Relaxed structures from a DFT study of Ge at the coincidence interface of Cu(111) with β-Si3N4(0001)

They can include metastable forms and reference structures, such as a clean host or a free molecule. Learned potentials proposed many of the starting structures, and made any amorphous part.

A periodic cell (Cu59GeN32Si24), relaxed in r2SCAN with the first 23 atoms held:
116
Lattice="7.5849 0 0 -3.7924 6.5687 0 0 0 25.8632" pbc="T T T"
N 2.398 0.211 22.353
N 6.218 1.977 22.353
Si 0.215 2.674 22.405
N 0.006 4.386 22.438
N 2.779 4.402 22.353
Si -1.581 5.061 22.405
Si 1.384 5.423 22.405
Si 2.376 1.151 23.797
Si 5.415 1.488 23.797
N 1.024 2.183 23.835
N 3.799 2.197 23.798
Si 3.604 3.951 23.797
N -2.411 4.607 23.835
N 1.406 6.37 23.835
Cu 0.073 2.855 25.473
Cu -1.353 5.094 25.473
Cu 1.299 5.21 25.473
Cu 3.699 0.677 25.832
Cu 5.165 2.87 25.832
Cu 2.532 3.043 25.832
Cu 1.276 0.68 25.851
Cu 6.373 0.77 25.851
Cu 3.747 5.14 25.851
Cu 0.008 4.39 1.669
Cu 5.054 0.001 1.948
Cu 1.268 2.212 1.945
Cu -2.505 4.385 1.945
Cu 0.008 0.01 2.006
Cu -1.212 2.217 1.965
Cu 3.799 2.201 1.98
Cu 2.499 4.42 1.965
Cu -1.26 6.53 1.964
Cu 0.009 1.481 4.028
Cu 2.526 1.468 4.008
Cu 5.067 1.477 4.013
Cu -1.243 3.678 3.976
Cu 1.248 3.674 3.969
Cu 3.792 3.676 4.007
Cu -2.519 5.849 4.021
Cu 0.006 5.834 3.981
Cu 2.524 5.86 4.027
Cu 2.521 2.943 6.049
Cu 3.792 0.744 6.061
Cu 1.259 0.752 6.085
Cu 6.323 0.753 6.081
Cu -0.002 2.945 6.067
Cu 5.062 2.95 6.057
Cu -1.266 5.132 6.062
Cu 1.262 5.128 6.063
Cu 3.795 5.139 6.072
Cu 2.519 0.031 8.145
Cu 5.065 0.031 8.125
Cu 1.265 2.211 8.126
Cu 3.798 2.21 8.104
Cu 6.308 2.199 8.142
Cu -2.534 4.409 8.128
Cu -0.016 4.418 8.094
Cu 2.549 4.411 8.122
Cu 0.001 0.025 8.161
Cu -0.011 1.485 10.249
Cu 2.545 1.48 10.214
Cu 5.036 1.475 10.216
Cu -1.262 3.683 10.168
Ge 1.251 3.694 10.166
Cu 3.834 3.655 10.22
Cu -2.504 5.859 10.237
Cu 0.004 5.862 10.171
Cu 2.531 5.856 10.244
Cu 2.443 2.981 12.247
Cu 5.157 2.974 12.249
Cu 6.252 0.619 12.257
Cu 3.792 0.657 12.252
Cu 1.193 0.848 12.272
Cu 3.962 5.121 12.262
N 0.013 4.384 13.49
Si 0.283 2.652 13.625
Si -1.619 5.011 13.62
Si 1.371 5.493 13.616
N 2.45 0.153 13.662
N 6.243 2.044 13.662
N 2.716 4.394 13.652
N 3.799 2.196 14.995
Si 2.424 1.145 15.083
Si 5.396 1.53 15.081
N 1.034 2.174 15.129
Si 3.578 3.914 15.076
N -2.417 4.6 15.122
N 1.408 6.379 15.124
N 0.007 4.385 16.523
N 2.401 0.223 16.557
N 6.207 1.971 16.557
Si 0.205 2.67 16.562
N 2.792 4.394 16.553
Si -1.577 5.071 16.56
Si 1.394 5.415 16.559
Si 2.412 1.166 18.007
Si 5.383 1.51 18.006
N 1.01 2.18 18.017
N 3.799 2.196 17.992
Si 3.601 3.911 18.004
N -2.405 4.619 18.015
N 1.415 6.357 18.015
N 2.392 0.223 19.461
N 6.211 1.964 19.46
Si 0.206 2.671 19.473
N 0.006 4.386 19.472
N 2.794 4.401 19.459
Si -1.578 5.07 19.472
Si 1.391 5.416 19.472
Si 2.409 1.17 20.91
Si 5.383 1.506 20.91
N 1.01 2.185 20.926
N 3.798 2.196 20.931
Si 3.604 3.913 20.91
N -2.402 4.616 20.925
N 1.41 6.356 20.925

A periodic cell (Cu59GeN32Si24), relaxed in r2SCAN with the first 23 atoms held:
116
Lattice="7.5849 0 0 -3.7924 6.5687 0 0 0 25.8632" pbc="T T T"
N 2.398 0.211 22.353
N 6.218 1.977 22.353
Si 0.215 2.674 22.405
N 0.006 4.386 22.438
N 2.779 4.402 22.353
Si -1.581 5.061 22.405
Si 1.384 5.423 22.405
Si 2.376 1.151 23.797
Si 5.415 1.488 23.797
N 1.024 2.183 23.835
N 3.799 2.197 23.798
Si 3.604 3.951 23.797
N -2.411 4.607 23.835
N 1.406 6.37 23.835
Cu 0.073 2.855 25.473
Cu -1.353 5.094 25.473
Cu 1.299 5.21 25.473
Cu 3.699 0.677 25.832
Cu 5.165 2.87 25.832
Cu 2.532 3.043 25.832
Cu 1.276 0.68 25.851
Cu 6.373 0.77 25.851
Cu 3.747 5.14 25.851
Cu 0.004 4.387 1.665
Cu 1.264 2.211 1.943
Cu -2.511 4.383 1.944
Cu 1.258 6.564 1.943
Cu 0.004 0.007 2
Cu -1.218 2.217 1.965
Cu 3.796 2.199 1.975
Cu 2.494 4.415 1.962
Cu -1.265 6.528 1.961
Cu 0.001 1.478 4.017
Cu 2.521 1.463 4
Cu 5.061 1.47 4.002
Cu -1.25 3.676 3.973
Cu 1.24 3.669 3.97
Cu 3.784 3.668 4.005
Cu -2.529 5.842 4.018
Cu -0.001 5.827 3.971
Cu 2.516 5.852 4.018
Cu 3.787 0.735 6.045
Cu 2.507 2.93 6.046
Cu 5.054 2.94 6.045
Cu 1.252 0.748 6.058
Cu 6.313 0.746 6.066
Cu -0.013 2.937 6.064
Cu -1.273 5.124 6.062
Cu 1.249 5.122 6.061
Cu 3.783 5.128 6.062
Cu -0.006 0.027 8.126
Cu 2.504 0.033 8.118
Cu 5.051 0.029 8.112
Cu 1.231 2.199 8.12
Cu 3.775 2.206 8.099
Cu 6.291 2.199 8.138
Cu -0.026 4.399 8.107
Cu 2.518 4.384 8.1
Cu 5.027 4.4 8.113
Cu -1.283 3.705 10.138
Cu 1.219 3.68 10.136
Cu 2.534 5.809 10.125
Cu -0.009 5.86 10.118
Cu -0.063 1.506 10.236
Cu 2.484 1.513 10.18
Cu 4.989 1.492 10.218
Cu 3.777 3.66 10.189
Cu -2.498 5.861 10.204
Ge 6.115 0.614 12.203
Cu 3.668 0.687 12.216
Cu 1.146 0.898 12.232
Cu 2.383 3.02 12.216
Cu 5.13 3.043 12.237
Cu 3.915 5.124 12.222
N -0.016 4.409 13.503
N 2.381 0.159 13.647
N 6.256 2.005 13.637
Si 0.314 2.687 13.605
Si -1.666 5.011 13.604
N 2.692 4.382 13.672
Si 1.351 5.465 13.692
N 3.79 2.187 14.989
Si 2.401 1.143 15.071
Si 5.386 1.537 15.098
N 1.024 2.192 15.126
Si 3.566 3.905 15.081
N -2.425 4.584 15.125
N 1.399 6.388 15.153
N 2.384 0.224 16.549
N 0.003 4.393 16.529
N 6.204 1.981 16.557
Si 0.205 2.679 16.564
N 2.785 4.393 16.56
Si -1.587 5.07 16.557
Si 1.391 5.417 16.583
Si 2.407 1.166 18.003
Si 5.381 1.516 18.012
N 1.007 2.183 18.017
N 3.795 2.195 17.988
Si 3.598 3.911 18.009
N -2.408 4.618 18.017
N 1.416 6.363 18.028
N 2.389 0.224 19.458
N 6.209 1.969 19.462
Si 0.206 2.674 19.476
N 0.006 4.388 19.472
N 2.792 4.401 19.463
Si -1.58 5.07 19.473
Si 1.391 5.417 19.481
Si 2.408 1.169 20.911
Si 5.382 1.508 20.913
N 1.01 2.185 20.925
N 3.798 2.196 20.929
Si 3.604 3.913 20.913
N -2.402 4.617 20.925
N 1.41 6.358 20.928

A periodic cell (Cu59GeN32Si24), relaxed in r2SCAN with the first 23 atoms held:
116
Lattice="7.5849 0 0 -3.7924 6.5687 0 0 0 25.8632" pbc="T T T"
N 2.398 0.211 22.353
N 6.218 1.977 22.353
Si 0.215 2.674 22.405
N 0.006 4.386 22.438
N 2.779 4.402 22.353
Si -1.581 5.061 22.405
Si 1.384 5.423 22.405
Si 2.376 1.151 23.797
Si 5.415 1.488 23.797
N 1.024 2.183 23.835
N 3.799 2.197 23.798
Si 3.604 3.951 23.797
N -2.411 4.607 23.835
N 1.406 6.37 23.835
Cu 0.073 2.855 25.473
Cu -1.353 5.094 25.473
Cu 1.299 5.21 25.473
Cu 3.699 0.677 25.832
Cu 5.165 2.87 25.832
Cu 2.532 3.043 25.832
Cu 1.276 0.68 25.851
Cu 6.373 0.77 25.851
Cu 3.747 5.14 25.851
Cu 0.004 4.385 1.667
Cu 1.267 2.208 1.948
Cu -2.51 4.381 1.948
Cu 1.259 6.564 1.947
Cu 0.005 0.005 2.004
Cu -1.216 2.216 1.966
Cu 3.795 2.197 1.98
Cu 2.496 4.415 1.966
Cu -1.264 6.526 1.965
Cu 0.001 1.473 4.024
Cu 2.522 1.455 4.011
Cu 5.061 1.465 4.009
Cu -1.251 3.67 3.98
Cu 1.241 3.665 3.973
Cu 3.783 3.664 4.01
Cu -2.528 5.839 4.025
Cu 0.001 5.823 3.979
Cu 2.517 5.849 4.026
Cu 2.505 2.927 6.049
Cu 1.245 0.739 6.078
Cu 3.783 0.728 6.062
Cu 6.311 0.738 6.077
Cu -0.016 2.933 6.068
Cu 5.051 2.934 6.054
Cu -1.272 5.118 6.071
Cu 1.249 5.115 6.074
Cu 3.783 5.123 6.074
Cu 2.497 0.018 8.141
Cu 5.043 0.018 8.12
Cu 1.244 2.194 8.127
Cu 3.773 2.201 8.103
Cu 6.3 2.204 8.138
Cu -0.028 4.384 8.128
Cu 2.525 4.372 8.113
Cu 5.037 4.391 8.123
Cu 7.566 0.011 8.158
Cu -0.027 1.51 10.241
Cu 2.509 1.491 10.2
Cu 5.005 1.484 10.207
Cu 1.215 3.647 10.172
Cu 3.785 3.626 10.213
Cu -1.29 3.68 10.166
Cu -0.029 5.846 10.161
Cu -2.506 5.852 10.235
Ge 2.478 5.807 10.278
Cu 1.194 0.885 12.248
Cu 5.147 2.96 12.244
Cu 6.223 0.604 12.255
Cu 3.767 0.681 12.257
Cu 2.443 2.979 12.261
Cu 3.97 5.096 12.262
N 0 4.397 13.483
N 6.256 2.028 13.649
Si 0.287 2.67 13.614
Si -1.637 5.023 13.611
Si 1.358 5.495 13.635
N 2.428 0.169 13.657
N 2.707 4.402 13.66
N 3.802 2.203 14.988
Si 2.421 1.155 15.079
Si 5.4 1.535 15.078
N 1.035 2.191 15.122
Si 3.578 3.921 15.078
N -2.417 4.604 15.122
N 1.401 6.387 15.132
N 0.007 4.393 16.523
N 2.397 0.231 16.553
N 6.209 1.976 16.554
Si 0.206 2.678 16.559
N 2.792 4.4 16.555
Si -1.579 5.078 16.557
Si 1.393 5.42 16.564
Si 2.412 1.171 18.005
Si 5.385 1.515 18.005
N 1.01 2.186 18.015
N 3.8 2.2 17.989
Si 3.602 3.916 18.005
N -2.404 4.624 18.014
N 1.416 6.362 18.018
N 2.392 0.227 19.459
N 6.211 1.968 19.46
Si 0.207 2.675 19.473
N 0.007 4.389 19.472
N 2.795 4.404 19.46
Si -1.578 5.073 19.472
Si 1.392 5.419 19.474
Si 2.409 1.171 20.91
Si 5.383 1.508 20.91
N 1.011 2.187 20.925
N 3.799 2.198 20.931
Si 3.605 3.915 20.91
N -2.401 4.618 20.924
N 1.41 6.358 20.926

A periodic cell (Cu59GeN32Si24), relaxed in r2SCAN with the first 23 atoms held:
116
Lattice="7.5849 0 0 -3.7924 6.5687 0 0 0 25.8632" pbc="T T T"
N 2.398 0.211 22.353
N 6.218 1.977 22.353
Si 0.215 2.674 22.405
N 0.006 4.386 22.438
N 2.779 4.402 22.353
Si -1.581 5.061 22.405
Si 1.384 5.423 22.405
Si 2.376 1.151 23.797
Si 5.415 1.488 23.797
N 1.024 2.183 23.835
N 3.799 2.197 23.798
Si 3.604 3.951 23.797
N -2.411 4.607 23.835
N 1.406 6.37 23.835
Cu 0.073 2.855 25.473
Cu -1.353 5.094 25.473
Cu 1.299 5.21 25.473
Cu 3.699 0.677 25.832
Cu 5.165 2.87 25.832
Cu 2.532 3.043 25.832
Cu 1.276 0.68 25.851
Cu 6.373 0.77 25.851
Cu 3.747 5.14 25.851
Cu 0.019 4.389 1.667
Cu 1.28 2.211 1.947
Cu -2.494 4.386 1.943
Cu 1.271 6.567 1.947
Cu 0.016 0.01 2.005
Cu -1.2 2.218 1.96
Cu 3.81 2.199 1.975
Cu 2.509 4.417 1.967
Cu -1.25 6.531 1.964
Cu 0.03 1.481 4.025
Cu 2.551 1.464 4.007
Cu 5.093 1.475 4.004
Cu -1.217 3.676 3.968
Cu 1.271 3.67 3.974
Cu 3.816 3.669 4.001
Cu -2.497 5.846 4.02
Cu 0.03 5.829 3.978
Cu 2.546 5.855 4.025
Cu 2.554 2.939 6.047
Cu 5.1 2.947 6.049
Cu 1.293 0.746 6.072
Cu 3.831 0.739 6.051
Cu 6.355 0.748 6.075
Cu 0.034 2.942 6.069
Cu -1.227 5.118 6.06
Cu 1.296 5.121 6.066
Cu 3.829 5.128 6.063
Cu 0.035 0.015 8.143
Cu 2.565 0.013 8.106
Cu 5.107 0.02 8.123
Cu -1.228 2.206 8.134
Cu 1.301 2.204 8.121
Cu 3.838 2.217 8.089
Cu -2.494 4.413 8.126
Cu 0.044 4.401 8.123
Cu 2.581 4.403 8.122
Cu 2.599 1.455 10.116
Cu 1.301 3.686 10.149
Cu 0.017 1.49 10.211
Cu 5.087 1.475 10.19
Cu -1.212 3.692 10.153
Cu 3.866 3.688 10.184
Cu 0.058 5.849 10.157
Cu 2.559 5.848 10.238
Cu -2.445 5.902 10.227
Ge 2.542 3.058 12.148
Cu 6.279 0.646 12.238
Cu 3.814 0.665 12.248
Cu 5.162 2.998 12.232
Cu 4.046 5.217 12.23
Cu 1.244 0.986 12.258
N 0.015 4.381 13.507
N 2.707 4.428 13.631
Si -1.619 5.003 13.619
Si 1.329 5.537 13.596
N 2.441 0.146 13.663
N 6.226 2.055 13.667
Si 0.252 2.657 13.658
N 3.779 2.203 14.987
Si 2.41 1.137 15.082
Si 5.382 1.537 15.083
N 1.026 2.176 15.139
Si 3.568 3.92 15.08
N -2.431 4.603 15.122
N 1.404 6.385 15.124
N -0.004 4.388 16.523
N 2.779 4.399 16.55
N 2.394 0.223 16.559
N 6.194 1.977 16.558
Si 0.195 2.672 16.57
Si -1.589 5.072 16.561
Si 1.381 5.42 16.558
Si 2.405 1.167 18.008
Si 5.375 1.512 18.009
N 1.002 2.181 18.02
N 3.79 2.198 17.988
Si 3.591 3.913 18.004
N -2.415 4.621 18.016
N 1.407 6.359 18.015
N 2.387 0.224 19.46
N 6.204 1.965 19.461
Si 0.199 2.672 19.477
N 0 4.387 19.47
N 2.788 4.402 19.459
Si -1.584 5.071 19.473
Si 1.385 5.417 19.473
Si 2.406 1.17 20.912
Si 5.379 1.507 20.913
N 1.008 2.185 20.925
N 3.795 2.197 20.929
Si 3.601 3.914 20.91
N -2.405 4.617 20.925
N 1.407 6.357 20.925

A periodic cell (Cu59GeN32Si24), relaxed in r2SCAN with the first 23 atoms held:
116
Lattice="7.5849 0 0 -3.7924 6.5687 0 0 0 25.8632" pbc="T T T"
N 2.398 0.211 22.353
N 6.218 1.977 22.353
Si 0.215 2.674 22.405
N 0.006 4.386 22.438
N 2.779 4.402 22.353
Si -1.581 5.061 22.405
Si 1.384 5.423 22.405
Si 2.376 1.151 23.797
Si 5.415 1.488 23.797
N 1.024 2.183 23.835
N 3.799 2.197 23.798
Si 3.604 3.951 23.797
N -2.411 4.607 23.835
N 1.406 6.37 23.835
Cu 0.073 2.855 25.473
Cu -1.353 5.094 25.473
Cu 1.299 5.21 25.473
Cu 3.699 0.677 25.832
Cu 5.165 2.87 25.832
Cu 2.532 3.043 25.832
Cu 1.276 0.68 25.851
Cu 6.373 0.77 25.851
Cu 3.747 5.14 25.851
Cu 0.011 4.389 1.667
Cu 1.269 2.21 1.946
Cu -2.502 4.383 1.946
Cu 1.264 6.568 1.948
Cu 0.009 0.009 2.006
Cu -1.21 2.216 1.965
Cu 3.802 2.198 1.978
Cu 2.502 4.417 1.966
Cu -1.259 6.53 1.966
Cu 0.011 1.48 4.027
Cu 2.531 1.466 4.007
Cu 5.072 1.474 4.011
Cu -1.237 3.672 3.978
Cu 1.251 3.67 3.972
Cu 3.796 3.669 4.007
Cu -2.517 5.842 4.024
Cu 0.01 5.828 3.975
Cu 2.527 5.855 4.026
Cu 1.264 0.746 6.073
Cu 3.798 0.737 6.052
Cu 6.327 0.748 6.077
Cu 0.005 2.941 6.077
Cu 2.523 2.94 6.056
Cu 5.067 2.945 6.059
Cu -1.254 5.123 6.063
Cu 1.264 5.122 6.066
Cu 3.797 5.128 6.072
Cu -0.003 0.016 8.149
Cu 2.523 0.017 8.119
Cu 5.076 0.021 8.12
Cu -1.262 2.196 8.145
Cu 1.26 2.203 8.122
Cu 3.803 2.212 8.095
Cu -2.526 4.41 8.123
Cu 0.004 4.405 8.125
Cu 2.545 4.418 8.132
Cu -1.248 3.685 10.146
Cu 1.258 3.693 10.149
Cu -0.024 1.499 10.25
Ge 2.549 1.504 10.231
Cu 5.055 1.482 10.218
Cu 3.832 3.678 10.208
Cu 0.032 5.834 10.156
Cu 2.527 5.849 10.24
Cu -2.497 5.854 10.246
Cu 5.187 3.004 12.245
Cu 3.815 0.605 12.269
Cu 6.255 0.622 12.253
Cu 1.185 0.876 12.277
Cu 2.458 3.005 12.252
Cu 3.954 5.126 12.25
N 0.007 4.383 13.496
Si 0.276 2.652 13.623
Si -1.628 5.008 13.622
Si 1.359 5.496 13.618
N 2.437 0.154 13.661
N 6.235 2.047 13.662
N 2.714 4.406 13.651
N 3.791 2.199 14.991
Si 2.417 1.146 15.082
Si 5.389 1.532 15.081
N 1.028 2.176 15.128
Si 3.573 3.918 15.077
N -2.423 4.603 15.125
N 1.402 6.381 15.126
N 0.003 4.387 16.524
N 2.397 0.224 16.557
N 6.2 1.974 16.556
Si 0.2 2.671 16.562
N 2.787 4.396 16.554
Si -1.582 5.072 16.561
Si 1.389 5.417 16.561
Si 2.409 1.168 18.006
Si 5.38 1.511 18.007
N 1.006 2.181 18.017
N 3.795 2.197 17.992
Si 3.597 3.913 18.005
N -2.409 4.62 18.016
N 1.411 6.359 18.017
N 2.389 0.224 19.46
N 6.208 1.965 19.461
Si 0.203 2.672 19.473
N 0.004 4.386 19.473
N 2.792 4.402 19.46
Si -1.58 5.07 19.473
Si 1.389 5.417 19.473
Si 2.408 1.17 20.91
Si 5.381 1.507 20.911
N 1.009 2.185 20.925
N 3.797 2.197 20.932
Si 3.603 3.913 20.91
N -2.403 4.617 20.926
N 1.409 6.356 20.926

A periodic cell (Cu60GeN32Si24), relaxed in r2SCAN with the first 23 atoms held:
117
Lattice="7.5849 0 0 -3.7924 6.5687 0 0 0 25.8632" pbc="T T T"
N 2.398 0.211 22.353
N 6.218 1.977 22.353
Si 0.215 2.674 22.405
N 0.006 4.386 22.438
N 2.779 4.402 22.353
Si -1.581 5.061 22.405
Si 1.384 5.423 22.405
Si 2.376 1.151 23.797
Si 5.415 1.488 23.797
N 1.024 2.183 23.835
N 3.799 2.197 23.798
Si 3.604 3.951 23.797
N -2.411 4.607 23.835
N 1.406 6.37 23.835
Cu 0.073 2.855 25.473
Cu -1.353 5.094 25.473
Cu 1.299 5.21 25.473
Cu 3.699 0.677 25.832
Cu 5.165 2.87 25.832
Cu 2.532 3.043 25.832
Cu 1.276 0.68 25.851
Cu 6.373 0.77 25.851
Cu 3.747 5.14 25.851
Cu -0.029 4.371 1.652
Cu -1.246 2.201 1.942
Cu 1.232 2.2 1.915
Cu 3.761 2.182 1.95
Cu 2.457 4.404 1.93
Cu 5.042 4.366 1.929
Cu -1.297 6.508 1.936
Cu 1.228 6.549 1.915
Cu 3.771 6.563 1.979
Cu 5 1.442 3.944
Cu -1.309 3.641 3.937
Cu 1.182 3.638 3.927
Cu -0.056 5.797 3.928
Cu -0.054 1.448 3.97
Cu 2.461 1.436 3.961
Cu 3.718 3.636 3.96
Cu -2.588 5.813 3.982
Cu 2.46 5.816 3.956
Cu 1.164 0.71 6.002
Cu 3.703 0.699 5.982
Cu 6.213 0.685 5.955
Cu -0.086 2.886 5.992
Cu 2.423 2.89 6.02
Cu 4.96 2.894 5.974
Cu -1.352 5.079 5.988
Cu 1.179 5.074 5.991
Cu 3.688 5.076 5.996
Cu 6.189 2.089 7.964
Cu -0.095 4.329 7.994
Cu 4.922 4.354 8.001
Cu 1.135 6.518 8.035
Cu 3.622 6.543 7.99
Cu -1.394 6.557 8.013
Cu 1.133 2.137 8.097
Cu 3.678 2.153 8.057
Cu 2.414 4.335 8.101
Cu -1.37 3.436 9.856
Cu -0.146 5.78 10.01
Cu -2.802 5.942 9.959
Cu 4.901 1.358 10.118
Cu 1.137 3.597 10.139
Cu -0.145 1.437 10.187
Cu 2.419 1.466 10.169
Cu 3.709 3.595 10.16
Cu 2.33 5.786 10.157
Ge -1.622 4.846 11.563
Cu 3.677 5.12 12.139
Cu 3.715 0.511 12.179
Cu 6.17 0.585 12.228
Cu 1.154 0.823 12.241
Cu 5.012 2.721 12.182
Cu 2.398 2.922 12.249
N 2.462 0.21 13.744
N 6.282 2.04 13.656
Si 0.331 2.64 13.667
N 2.79 4.347 13.685
N 0.134 4.38 13.703
Si 1.48 5.478 13.673
Si -1.436 5.084 13.836
Si 2.475 1.18 15.15
Si 5.459 1.539 15.096
N 3.862 2.203 15.063
Si 3.637 3.907 15.114
N 1.072 2.175 15.178
N -2.364 4.6 15.182
N 1.489 6.39 15.154
N 2.442 0.229 16.606
N 6.248 1.99 16.582
Si 0.244 2.685 16.598
N 0.047 4.403 16.579
N 2.83 4.399 16.575
Si -1.537 5.081 16.63
Si 1.439 5.427 16.586
Si 2.443 1.176 18.046
Si 5.414 1.523 18.021
N 1.044 2.191 18.05
N 3.828 2.203 18.023
Si 3.622 3.913 18.03
N 1.45 6.371 18.035
N -2.386 4.622 18.053
N 2.411 0.225 19.486
N 6.231 1.974 19.477
Si 0.224 2.681 19.493
N 0.023 4.394 19.492
N 2.805 4.405 19.472
Si -1.56 5.074 19.502
Si 1.407 5.424 19.485
Si 2.419 1.176 20.926
Si 5.39 1.51 20.915
N 1.023 2.19 20.939
N 3.807 2.2 20.94
Si 3.61 3.914 20.92
N -2.398 4.615 20.936
N 1.418 6.362 20.932

A slab (Cu59GeN32Si24), relaxed in r2SCAN with the first 23 atoms held:
116
Lattice="7.5849 0 0 -3.7924 6.5687 0 0 0 37.65" pbc="T T F"
N 2.398 0.211 15.464
N 6.218 1.977 15.464
Si 0.215 2.674 15.516
N 0.006 4.386 15.549
N 2.779 4.402 15.464
Si -1.581 5.061 15.516
Si 1.384 5.423 15.516
Si 2.376 1.151 16.909
Si 5.415 1.488 16.909
N 1.024 2.183 16.947
N 3.798 2.197 16.91
Si 3.604 3.951 16.909
N -2.411 4.607 16.947
N 1.406 6.37 16.947
Cu 0.073 2.856 18.585
Cu -1.353 5.094 18.585
Cu 1.298 5.21 18.585
Cu 3.698 0.677 18.944
Cu 5.165 2.87 18.944
Cu 2.532 3.043 18.944
Cu 1.276 0.68 18.962
Cu 6.373 0.77 18.962
Cu 3.747 5.14 18.962
N 0.006 4.386 6.496
N 2.367 0.26 6.712
N 6.191 1.925 6.712
N 2.837 4.405 6.712
Si -0.025 2.71 6.966
Si 1.473 5.197 6.966
Si -1.43 5.251 6.966
Si 2.404 1.184 8.116
Si 5.373 1.495 8.116
Si 3.619 3.911 8.116
N 3.799 2.197 8.157
N 1.031 2.269 8.218
N -2.34 4.557 8.218
N 1.327 6.332 8.218
N 2.35 0.248 9.64
N 6.21 1.916 9.64
N 0.006 4.386 9.644
N 2.835 4.425 9.64
Si 0.184 2.659 9.695
Si -1.579 5.095 9.695
Si 1.413 5.404 9.695
Si 2.412 1.17 11.1
Si 5.38 1.509 11.1
N 1.013 2.193 11.131
N 3.799 2.197 11.111
Si 3.603 3.911 11.1
N -2.397 4.611 11.131
N 1.402 6.355 11.131
N 2.387 0.226 12.563
N 6.211 1.96 12.563
Si 0.203 2.672 12.588
N 0.006 4.386 12.589
N 2.797 4.404 12.563
Si -1.577 5.072 12.588
Si 1.392 5.414 12.588
Si 2.41 1.169 14.017
Si 5.383 1.508 14.017
N 1.011 2.185 14.038
N 3.798 2.197 14.043
Si 3.603 3.913 14.017
N -2.403 4.617 14.037
N 1.41 6.357 14.038
Cu 0.004 4.381 20.651
Cu -1.218 2.21 20.942
Cu 1.264 2.204 20.924
Cu -2.512 4.379 20.927
Cu 2.493 4.412 20.937
Cu -1.268 6.523 20.939
Cu 1.259 6.563 20.927
Cu 0.003 0.004 20.983
Cu 3.795 2.192 20.957
Cu 1.245 3.659 22.95
Cu 2.519 1.449 22.984
Cu 0.001 1.469 23.009
Cu 5.064 1.462 22.991
Cu -1.251 3.661 22.96
Cu 3.782 3.661 22.985
Cu -2.53 5.835 23.008
Cu -0.002 5.82 22.959
Cu 2.518 5.838 23.007
Cu 3.784 0.725 25.033
Cu -0.002 2.928 25.048
Cu 2.512 2.917 25.033
Cu 5.047 2.927 25.033
Cu 1.249 5.1 25.047
Cu 1.251 0.731 25.066
Cu 6.315 0.724 25.059
Cu -1.272 5.104 25.053
Cu 3.785 5.111 25.065
Cu 1.249 2.187 27.122
Cu 3.776 2.185 27.104
Cu 6.31 2.194 27.082
Cu -0.013 4.373 27.13
Cu 2.514 4.375 27.11
Cu 5.042 4.377 27.116
Cu -1.279 6.567 27.107
Cu 1.247 6.558 27.092
Cu 3.778 6.565 27.148
Cu 5.063 1.44 29.116
Cu 2.499 1.435 29.158
Cu -0.029 1.501 29.193
Cu 1.241 3.647 29.197
Cu -1.266 3.655 29.183
Cu 3.784 3.659 29.156
Cu -2.512 5.815 29.2
Cu -0.02 5.813 29.18
Cu 2.468 5.813 29.188
Cu 3.792 0.727 31.145
Cu 2.578 2.868 31.14
Cu 5.039 2.878 31.143
Cu 1.236 0.744 31.167
Cu 3.748 5.089 31.167
Ge 6.306 0.699 31.263
